Relaxed surfaces of VAl4 (C2/m)

Miller indices refer to the conventional cell with roughly a = 45.1 Å, b = 5.3 Å, c = 4.9 Å, beta = 89.7°. A slab's termination, or an adsorbate's site, needn't be the most stable one. Unless it was free, the lattice is the bulk crystal's, which may come from another functional.

A (201) slab (192 Al and 48 V atoms), relaxed in r2SCAN:
240
Lattice="10.6722 0 0 -2.6681 23.1475 0 0 0 28.5463" pbc="T T F"
Al 2.677 18.866 7.308
Al 8.013 18.866 7.308
Al 1.328 9.898 7.383
Al 4.013 9.898 7.387
Al 6.664 9.898 7.383
Al 9.349 9.898 7.387
V 0.016 18.852 7.385
V 5.352 18.852 7.385
Al -1.319 21.197 7.783
Al 1.328 21.208 7.783
Al 4.017 21.197 7.783
Al 6.664 21.208 7.783
Al 0 12.199 7.852
Al 5.336 12.199 7.852
Al 2.67 0.567 8.05
Al 8.006 0.567 8.05
Al 0.002 0.381 8.118
Al 5.338 0.381 8.118
V 2.67 12.052 8.143
V 8.007 12.052 8.143
Al 1.336 2.937 8.35
Al 3.998 2.938 8.354
Al 6.672 2.937 8.35
Al 9.334 2.938 8.354
Al -1.378 14.46 8.491
Al 1.376 14.463 8.491
Al 3.958 14.46 8.491
Al 6.712 14.463 8.491
Al 2.665 5.36 8.623
Al 8.001 5.36 8.623
V -0.003 5.241 8.886
V 5.334 5.241 8.886
Al 0.002 16.754 8.952
Al 5.338 16.754 8.952
V 2.667 16.804 9.114
V 8.004 16.804 9.114
Al 1.313 7.727 9.209
Al 4.016 7.727 9.21
Al 6.649 7.727 9.209
Al 9.352 7.727 9.21
Al -1.325 19.227 9.697
Al 1.335 19.217 9.693
Al 4.011 19.227 9.697
Al 6.671 19.217 9.693
V -0.004 10.143 9.84
Al 2.665 10.072 9.814
V 5.332 10.143 9.84
Al 8.001 10.072 9.814
Al 0.004 21.612 10.161
Al 5.34 21.612 10.161
V 2.671 21.542 10.262
V 8.007 21.542 10.262
Al -1.328 12.546 10.397
Al 1.324 12.545 10.395
Al 4.008 12.546 10.397
Al 6.66 12.545 10.395
Al 1.322 0.843 10.501
Al 4.019 0.844 10.501
Al 6.658 0.843 10.501
Al 9.355 0.844 10.501
Al 0.001 3.314 10.826
Al 5.337 3.314 10.826
Al 2.668 3.425 10.755
Al 8.005 3.425 10.755
V -0.003 14.927 10.938
Al 2.666 14.9 10.946
V 5.333 14.927 10.938
Al 8.002 14.9 10.946
Al 1.311 5.857 11.194
Al 4.02 5.858 11.192
Al 6.647 5.857 11.194
Al 9.356 5.858 11.192
Al -1.329 17.299 11.488
Al 1.327 17.298 11.492
Al 4.008 17.299 11.488
Al 6.663 17.298 11.492
V 2.664 8.219 11.683
V 8 8.219 11.683
Al -0.004 8.252 11.651
Al 5.333 8.252 11.651
V 0.004 19.697 12.077
Al 2.671 19.673 12.083
V 5.34 19.697 12.077
Al 8.007 19.673 12.083
Al 1.329 10.64 12.233
Al 3.999 10.641 12.234
Al 6.666 10.64 12.233
Al 9.335 10.641 12.234
Al -1.359 22.092 12.57
Al 1.365 22.093 12.57
Al 3.977 22.092 12.57
Al 6.701 22.093 12.57
Al 2.67 1.498 12.843
Al 8.006 1.498 12.843
Al -0.002 13.034 12.782
V 2.665 13.025 12.815
Al 5.334 13.034 12.782
V 8.002 13.025 12.815
Al 0.001 1.406 12.967
Al 5.337 1.406 12.967
Al 1.323 3.935 13.224
Al 4.012 3.936 13.221
Al 6.66 3.935 13.224
Al 9.348 3.936 13.221
Al -1.336 15.421 13.352
Al 1.337 15.42 13.352
Al 4 15.421 13.352
Al 6.673 15.42 13.352
V -0.002 6.376 13.547
V 5.334 6.376 13.547
Al 2.666 6.324 13.601
Al 8.002 6.324 13.601
Al 0.003 17.81 13.9
V 2.671 17.797 13.918
Al 5.339 17.81 13.9
V 8.008 17.797 13.918
Al 1.329 8.74 14.083
Al 4.001 8.739 14.083
Al 6.665 8.74 14.083
Al 9.337 8.739 14.083
Al -1.333 20.207 14.464
Al 1.339 20.206 14.463
Al 4.003 20.207 14.464
Al 6.675 20.206 14.463
V -0.003 11.149 14.628
Al 2.665 11.136 14.646
V 5.333 11.149 14.628
Al 8.001 11.136 14.646
Al 0.002 22.623 14.945
Al 5.338 22.623 14.945
V 2.67 22.57 15
V 8.006 22.57 15
Al -1.332 13.525 15.194
Al 1.332 13.526 15.194
Al 4.004 13.525 15.194
Al 6.668 13.526 15.194
Al 1.324 1.863 15.325
Al 4.013 1.864 15.323
Al 6.66 1.863 15.325
Al 9.349 1.864 15.323
Al -0.001 4.392 15.579
Al 5.335 4.392 15.579
Al 2.666 4.3 15.703
Al 8.003 4.3 15.703
V 0.003 15.921 15.731
V 5.339 15.921 15.731
Al 2.67 15.912 15.765
Al 8.006 15.912 15.765
Al 1.303 6.853 15.977
Al 4.027 6.854 15.977
Al 6.639 6.853 15.977
Al 9.363 6.854 15.977
Al -1.331 18.305 16.312
Al 1.339 18.306 16.313
Al 4.005 18.305 16.312
Al 6.675 18.306 16.313
V 2.664 9.249 16.47
V 8 9.249 16.47
Al -0.003 9.273 16.464
Al 5.333 9.273 16.464
V 0.004 20.728 16.863
Al 2.672 20.694 16.895
V 5.34 20.728 16.863
Al 8.008 20.694 16.895
Al -1.34 11.647 17.059
Al 1.341 11.648 17.055
Al 3.997 11.647 17.059
Al 6.677 11.648 17.055
Al -1.352 23.088 17.354
Al 1.357 23.089 17.353
Al 3.984 23.088 17.354
Al 6.693 23.089 17.353
Al 0.003 14.046 17.6
V 2.671 14.019 17.608
Al 5.339 14.046 17.6
V 8.007 14.019 17.608
Al -0.001 2.484 17.72
Al 5.335 2.484 17.72
Al 2.668 2.373 17.791
Al 8.004 2.373 17.791
Al 1.317 4.954 18.045
Al 4.015 4.956 18.046
Al 6.653 4.954 18.045
Al 9.351 4.956 18.046
Al -1.34 16.4 18.149
Al 3.996 16.4 18.149
Al 1.344 16.401 18.151
Al 6.68 16.401 18.151
V -0.003 7.404 18.285
V 5.333 7.404 18.285
Al 2.664 7.334 18.386
Al 8 7.334 18.386
V 2.672 18.803 18.707
V 8.008 18.803 18.707
Al 0.003 18.874 18.732
Al 5.339 18.874 18.732
Al 3.993 9.719 18.849
Al 9.33 9.719 18.849
Al 1.333 9.729 18.854
Al 6.669 9.729 18.854
Al -1.348 21.219 19.336
Al 1.355 21.219 19.337
Al 3.988 21.219 19.336
Al 6.691 21.219 19.337
V 0.001 12.143 19.432
V 5.337 12.143 19.432
Al 2.667 12.192 19.594
Al 8.003 12.192 19.594
V 0.003 0.558 19.661
V 5.339 0.558 19.661
Al 2.671 0.438 19.923
Al 8.007 0.438 19.923
Al -1.29 14.487 20.055
Al 1.292 14.484 20.055
Al 4.046 14.487 20.055
Al 6.628 14.484 20.055
Al 1.338 2.861 20.193
Al 4 2.861 20.196
Al 6.674 2.861 20.193
Al 9.336 2.861 20.196
Al -0.002 5.418 20.428
Al 5.334 5.418 20.428
V -0.002 16.894 20.403
V 5.334 16.894 20.403
Al 2.667 5.232 20.496
Al 8.003 5.232 20.496
Al 2.668 16.747 20.694
Al 8.004 16.747 20.694
Al 1.34 7.738 20.764
Al 3.987 7.749 20.763
Al 6.676 7.738 20.764
Al 9.323 7.749 20.763
Al -0.009 10.08 21.238
V 2.653 10.094 21.162
Al 5.327 10.08 21.238
V 7.989 10.094 21.162
Al -1.344 19.048 21.159
Al 1.34 19.048 21.164
Al 3.992 19.048 21.159
Al 6.676 19.048 21.164

A (60-1) slab (192 Al and 48 V atoms), relaxed in r2SCAN with the first 120 atoms held:
240
Lattice="10.6722 0 0 -2.6681 27.1854 0 0 0 27.0266" pbc="T T F"
Al 1.315 4.192 11.441
Al 4.021 4.192 11.441
Al 6.651 4.192 11.441
Al 9.357 4.192 11.441
Al 1.309 6.996 11.359
Al 4.027 6.996 11.359
Al 6.645 6.996 11.359
Al 9.364 6.996 11.359
Al 1.334 9.662 11.38
Al 4.002 9.662 11.38
Al 6.67 9.662 11.38
Al 9.338 9.662 11.38
Al 1.332 12.315 11.425
Al 4.004 12.315 11.425
Al 6.668 12.315 11.425
Al 9.34 12.315 11.425
Al 1.315 1.192 11.506
Al 4.021 1.192 11.506
Al 6.651 1.192 11.506
Al 9.357 1.192 11.506
Al -1.334 14.961 11.455
Al 1.334 14.961 11.455
Al 4.002 14.961 11.455
Al 6.67 14.961 11.455
Al -1.334 17.608 11.492
Al 1.334 17.608 11.492
Al 4.002 17.608 11.492
Al 6.67 17.608 11.492
Al -1.336 20.255 11.522
Al 1.336 20.255 11.522
Al 4 20.255 11.522
Al 6.672 20.255 11.522
Al -1.334 22.908 11.567
Al 1.334 22.908 11.567
Al 4.002 22.908 11.567
Al 6.67 22.908 11.567
Al -1.359 25.573 11.588
Al 1.359 25.573 11.588
Al 3.977 25.573 11.588
Al 6.695 25.573 11.588
Al 0 2.842 13.431
Al 5.336 2.842 13.431
Al 2.668 5.629 13.393
Al 8.004 5.629 13.393
V 0 5.721 13.382
V 5.336 5.721 13.382
Al 0 8.343 13.428
V 2.668 8.324 13.421
Al 5.336 8.343 13.428
V 8.004 8.324 13.421
Al 2.668 2.762 13.451
Al 8.004 2.762 13.451
V 0 10.98 13.468
Al 2.668 10.963 13.459
V 5.336 10.98 13.468
Al 8.004 10.963 13.459
Al 0 13.62 13.498
V 2.668 13.612 13.494
Al 5.336 13.62 13.498
V 8.004 13.612 13.494
V 0 16.266 13.532
Al 2.668 16.258 13.529
V 5.336 16.266 13.532
Al 8.004 16.258 13.529
Al 0 18.915 13.568
V 2.668 18.897 13.558
Al 5.336 18.915 13.568
V 8.004 18.897 13.558
Al 2.668 21.535 13.599
Al 8.004 21.535 13.599
V 0 21.553 13.605
V 5.336 21.553 13.605
Al 0 24.248 13.634
V 2.668 24.157 13.645
Al 5.336 24.248 13.634
V 8.004 24.157 13.645
Al 2.668 27.036 13.596
Al 8.004 27.036 13.596
Al 0 27.116 13.576
Al 5.336 27.116 13.576
Al 1.309 4.304 15.439
Al 4.027 4.304 15.439
Al 6.645 4.304 15.439
Al 9.364 4.304 15.439
Al 1.315 1.5 15.52
Al 4.021 1.5 15.52
Al 6.651 1.5 15.52
Al 9.357 1.5 15.52
Al 1.334 6.97 15.459
Al 4.002 6.97 15.459
Al 6.67 6.97 15.459
Al 9.338 6.97 15.459
Al 1.332 9.623 15.504
Al 4.004 9.623 15.504
Al 6.668 9.623 15.504
Al 9.34 9.623 15.504
Al 1.334 12.269 15.535
Al 4.002 12.269 15.535
Al 6.67 12.269 15.535
Al 9.338 12.269 15.535
Al -1.334 14.916 15.571
Al 1.334 14.916 15.571
Al 4.002 14.916 15.571
Al 6.67 14.916 15.571
Al -1.336 17.563 15.602
Al 1.336 17.563 15.602
Al 4 17.563 15.602
Al 6.672 17.563 15.602
Al -1.334 20.216 15.647
Al 1.334 20.216 15.647
Al 4.002 20.216 15.647
Al 6.67 20.216 15.647
Al -1.353 25.685 15.586
Al 1.353 25.685 15.586
Al 3.983 25.685 15.586
Al 6.689 25.685 15.586
Al -1.359 22.881 15.667
Al 1.359 22.881 15.667
Al 3.977 22.881 15.667
Al 6.695 22.881 15.667
Al 1.321 6.947 7.302
Al 4.012 6.949 7.301
Al 6.657 6.947 7.302
Al 9.348 6.949 7.301
Al 1.349 9.755 7.369
Al 3.986 9.755 7.367
Al 6.685 9.755 7.369
Al 9.322 9.755 7.367
Al 2.666 5.369 9.22
Al 8.002 5.369 9.22
Al 2.662 13.639 9.208
Al 7.998 13.639 9.208
Al -0.002 5.619 9.285
Al 5.334 5.619 9.285
Al 2.668 8.31 9.331
Al 8.004 8.31 9.331
Al -0.002 11.123 9.256
Al 5.334 11.123 9.256
Al 0.01 16.327 9.259
Al 5.346 16.327 9.259
Al 2.668 18.94 9.291
Al 8.004 18.94 9.291
Al 0.006 21.595 9.299
Al 5.342 21.595 9.299
V 0 8.454 9.357
V 5.336 8.454 9.357
V 2.666 10.988 9.398
V 8.002 10.988 9.398
Al 2.656 24.223 9.364
Al 7.992 24.223 9.364
Al -0.002 2.641 9.513
Al 2.666 2.57 9.456
Al 5.334 2.641 9.513
Al 8.002 2.57 9.456
V 0.007 13.713 9.456
V 5.343 13.713 9.456
V 2.654 16.296 9.493
V 7.99 16.296 9.493
V 0.024 18.958 9.528
V 5.36 18.958 9.528
Al 0.021 26.943 9.485
Al 5.357 26.943 9.485
V 2.672 21.59 9.552
V 8.008 21.59 9.552
V -0.03 24.254 9.591
V 5.306 24.254 9.591
V 2.689 26.876 9.636
V 8.025 26.876 9.636
V 0.001 3.016 17.424
V 5.337 3.016 17.424
Al -0.009 0.106 17.517
Al 2.662 0.068 17.533
Al 5.328 0.106 17.517
Al 7.998 0.068 17.533
Al 2.669 2.851 17.516
Al 8.005 2.851 17.516
Al -0.002 5.608 17.522
Al 5.334 5.608 17.522
V 2.666 5.656 17.511
V 8.002 5.656 17.511
Al 2.668 8.252 17.532
Al 8.004 8.252 17.532
V 0 8.295 17.592
V 5.336 8.295 17.592
Al 0 10.92 17.568
V 2.668 10.921 17.618
Al 5.336 10.92 17.568
V 8.004 10.921 17.618
V 0 13.565 17.64
Al 2.668 13.56 17.595
V 5.336 13.565 17.64
Al 8.004 13.56 17.595
Al 0 16.224 17.635
Al 5.336 16.224 17.635
V 2.668 16.194 17.679
V 8.005 16.194 17.679
V -0.001 18.845 17.728
V 5.335 18.845 17.728
Al 2.668 18.865 17.681
Al 8.004 18.865 17.681
V 2.669 21.426 17.704
V 8.005 21.426 17.704
Al 0.001 21.611 17.694
Al 5.338 21.611 17.694
Al 2.67 24.304 17.712
Al 8.006 24.304 17.712
Al 0.001 24.513 17.735
Al 5.337 24.513 17.735
Al 1.355 4.04 19.527
Al 3.985 4.035 19.528
Al 6.691 4.04 19.527
Al 9.321 4.035 19.528
Al 1.329 6.829 19.531
Al 4.003 6.826 19.534
Al 6.665 6.829 19.531
Al 9.339 6.826 19.534
Al 1.338 9.541 19.579
Al 3.998 9.54 19.58
Al 6.674 9.541 19.579
Al 9.334 9.54 19.58
Al 1.334 12.213 19.607
Al 4.003 12.213 19.607
Al 6.67 12.213 19.607
Al 9.339 12.213 19.607
Al -1.332 14.865 19.634
Al 1.332 14.865 19.635
Al 4.004 14.865 19.634
Al 6.668 14.865 19.635
Al -1.34 17.537 19.688
Al 1.339 17.537 19.689
Al 3.996 17.537 19.688
Al 6.675 17.537 19.689
Al -1.319 20.276 19.717
Al 1.323 20.275 19.717
Al 4.017 20.276 19.717
Al 6.659 20.275 19.717
Al -1.341 23.056 19.702
Al 1.344 23.054 19.702
Al 3.995 23.056 19.702
Al 6.68 23.054 19.702

A (311) slab (192 Al and 48 V atoms), relaxed in r2SCAN with the first 96 atoms held:
240
Lattice="14.4723 0 0 6.1122 23.2736 0 0 0 25.4478" pbc="T T F"
Al 8.127 13.278 10.673
Al 15.363 13.278 10.673
Al 8.05 22.446 10.73
Al 15.287 22.446 10.73
Al 4.962 1.54 10.789
Al 12.198 1.54 10.789
Al 8.11 4.073 10.794
Al 15.347 4.073 10.794
Al 3.898 6.44 10.852
Al 11.134 6.44 10.852
Al 11.058 15.608 10.91
Al 18.294 15.608 10.91
Al 6.865 8.787 11.085
Al 14.101 8.787 11.085
Al 6.756 17.957 11.14
Al 13.992 17.957 11.14
Al 9.792 11.137 11.319
Al 17.028 11.137 11.319
Al 9.681 20.274 11.388
Al 16.917 20.274 11.388
Al 5.492 13.473 11.552
Al 12.728 13.473 11.552
Al 12.638 22.661 11.583
Al 19.874 22.661 11.583
Al 2.315 1.78 11.701
Al 9.551 1.78 11.701
Al 5.447 4.189 11.695
Al 12.684 4.189 11.695
V 8.555 6.684 11.698
V 15.791 6.684 11.698
Al 8.424 15.813 11.787
Al 15.66 15.813 11.787
V 4.232 8.995 11.959
V 11.468 8.995 11.959
Al 11.357 18.149 12.018
Al 18.593 18.149 12.018
V 7.161 11.349 12.194
V 14.398 11.349 12.194
Al 7.052 20.5 12.255
Al 14.288 20.5 12.255
V 10.093 13.671 12.433
V 17.329 13.671 12.433
Al 2.814 4.468 12.526
Al 10.05 4.468 12.526
Al 9.981 22.839 12.454
Al 17.217 22.839 12.454
Al 6.957 1.946 12.57
Al 14.194 1.946 12.57
Al 5.903 6.849 12.642
Al 13.139 6.849 12.642
V 5.79 16.017 12.664
V 13.027 16.017 12.664
Al 8.832 9.188 12.842
Al 16.068 9.188 12.842
V 8.722 18.339 12.903
V 15.958 18.339 12.903
Al 4.526 11.539 13.078
Al 11.763 11.539 13.078
V 11.651 20.693 13.137
V 18.887 20.693 13.137
Al 7.46 13.874 13.309
Al 14.696 13.874 13.309
Al 4.324 2.225 13.401
Al 11.56 2.225 13.401
Al 7.456 4.634 13.396
Al 14.692 4.634 13.396
V 7.329 23.004 13.399
V 14.565 23.004 13.399
Al 3.246 7.026 13.513
Al 10.482 7.026 13.513
Al 10.391 16.214 13.544
Al 17.627 16.214 13.544
Al 6.203 9.414 13.709
Al 13.439 9.414 13.709
Al 6.091 18.551 13.778
Al 13.328 18.551 13.778
Al 9.128 11.73 13.956
Al 16.364 11.73 13.956
Al 9.019 20.901 14.012
Al 16.255 20.901 14.012
Al 4.825 14.08 14.187
Al 12.062 14.08 14.187
Al 11.985 23.248 14.244
Al 19.222 23.248 14.244
Al 1.661 2.341 14.303
Al 8.897 2.341 14.303
Al 4.809 4.874 14.308
Al 12.045 4.874 14.308
Al 7.833 7.242 14.366
Al 15.069 7.242 14.366
Al 7.757 16.41 14.424
Al 14.993 16.41 14.424
Al 3.563 9.589 14.599
Al 10.8 9.589 14.599
Al 10.691 18.759 14.654
Al 17.927 18.759 14.654
Al 4.139 3.122 7.269
Al 11.375 3.122 7.269
Al 7.126 5.574 7.373
Al 14.362 5.574 7.373
Al 2.917 7.983 7.556
Al 10.153 7.983 7.556
Al 5.857 10.302 7.808
Al 13.093 10.302 7.808
Al 1.557 3.529 7.977
Al 8.793 3.529 7.977
Al 8.835 12.713 8.045
Al 16.071 12.713 8.045
Al 5.718 19.431 7.955
Al 12.954 19.431 7.955
Al 5.461 0.907 8.146
Al 12.697 0.907 8.146
Al 8.635 21.861 8.134
Al 15.872 21.861 8.134
V 4.596 5.712 8.237
V 11.833 5.712 8.237
Al 4.474 15.096 8.275
Al 11.711 15.096 8.275
V 7.586 8.108 8.491
V 14.823 8.108 8.491
Al 7.366 17.402 8.513
Al 14.603 17.402 8.513
V 3.273 10.473 8.71
V 10.509 10.473 8.71
Al 10.37 19.76 8.692
Al 17.606 19.76 8.692
Al 5.96 22.054 8.845
Al 13.196 22.054 8.845
Al 2.929 1.129 8.942
Al 10.166 1.129 8.942
V 6.203 12.822 8.948
V 13.439 12.822 8.948
Al 6.118 3.565 8.981
Al 13.354 3.565 8.981
Al 1.966 6.014 9.093
Al 9.202 6.014 9.093
Al 4.935 8.321 9.24
Al 12.171 8.321 9.24
V 9.138 15.195 9.182
V 16.374 15.195 9.182
V 4.809 17.518 9.442
V 12.045 17.518 9.442
Al 7.873 10.701 9.475
Al 15.109 10.701 9.475
V 7.728 19.912 9.642
V 14.964 19.912 9.642
Al 3.562 13.06 9.719
Al 10.798 13.06 9.719
Al 7.618 1.474 9.761
Al 14.854 1.474 9.761
Al 3.494 3.759 9.899
Al 10.73 3.759 9.899
Al 6.478 15.41 9.949
Al 13.714 15.41 9.949
V 10.622 22.23 9.892
V 17.859 22.23 9.892
Al 6.547 6.17 10.029
Al 13.783 6.17 10.029
Al 2.29 8.578 10.189
Al 9.526 8.578 10.189
Al 9.414 17.763 10.162
Al 16.651 17.763 10.162
Al 5.212 10.893 10.445
Al 12.448 10.893 10.445
Al 12.31 20.133 10.502
Al 19.546 20.133 10.502
Al 6.484 11.935 14.838
Al 13.721 11.935 14.838
Al 6.358 21.086 14.885
Al 13.594 21.086 14.885
Al 3.232 0.209 15.074
Al 10.468 0.209 15.074
Al 9.42 14.272 15.065
Al 16.656 14.272 15.065
Al 6.282 2.637 15.198
Al 13.518 2.637 15.198
V 5.267 7.499 15.245
V 12.503 7.499 15.245
Al 2.152 4.92 15.34
Al 9.389 4.92 15.34
Al 5.121 16.609 15.297
Al 12.357 16.609 15.297
V 8.137 9.802 15.467
V 15.373 9.802 15.467
Al 8.057 18.937 15.517
Al 15.293 18.937 15.517
V 3.833 12.165 15.701
V 11.069 12.165 15.701
V 6.763 14.49 15.944
V 13.999 14.49 15.944
Al 10.954 21.317 15.873
Al 18.19 21.317 15.873
Al 0.59 0.365 15.999
Al 7.826 0.365 15.999
Al 3.657 2.825 16.143
Al 10.893 2.825 16.143
Al 6.838 5.262 16.139
Al 14.074 5.262 16.139
V 9.693 16.817 16.141
V 16.929 16.817 16.141
Al 2.686 7.594 16.239
Al 9.922 7.594 16.239
Al 5.541 9.962 16.39
Al 12.777 9.962 16.39
V 5.393 19.166 16.397
V 12.629 19.166 16.397
Al 8.457 12.307 16.615
Al 15.693 12.307 16.615
V 8.329 21.55 16.587
V 15.565 21.55 16.587
Al 4.158 14.655 16.847
Al 11.395 14.655 16.847
V 5.167 0.67 16.854
V 12.403 0.67 16.854
Al 4.314 5.475 16.954
Al 11.551 5.475 16.954
Al 7.303 7.765 16.966
Al 14.539 7.765 16.966
Al 0.992 2.839 17.111
Al 8.228 2.839 17.111
Al 2.9 10.188 17.12
Al 10.136 10.188 17.12
Al 7.092 17.02 17.089
Al 14.328 17.02 17.089
Al 9.991 19.32 17.33
Al 17.227 19.32 17.33
Al 5.837 12.492 17.366
Al 13.073 12.492 17.366
Al 5.776 21.691 17.515
Al 13.012 21.691 17.515
Al 8.769 14.855 17.585
Al 16.005 14.855 17.585
Al 2.647 0.75 17.724
Al 9.883 0.75 17.724
Al 5.671 3.271 17.824
Al 12.907 3.271 17.824
Al 11.681 17.218 17.8
Al 18.917 17.218 17.8
Al 7.415 19.619 18.047
Al 14.651 19.619 18.047
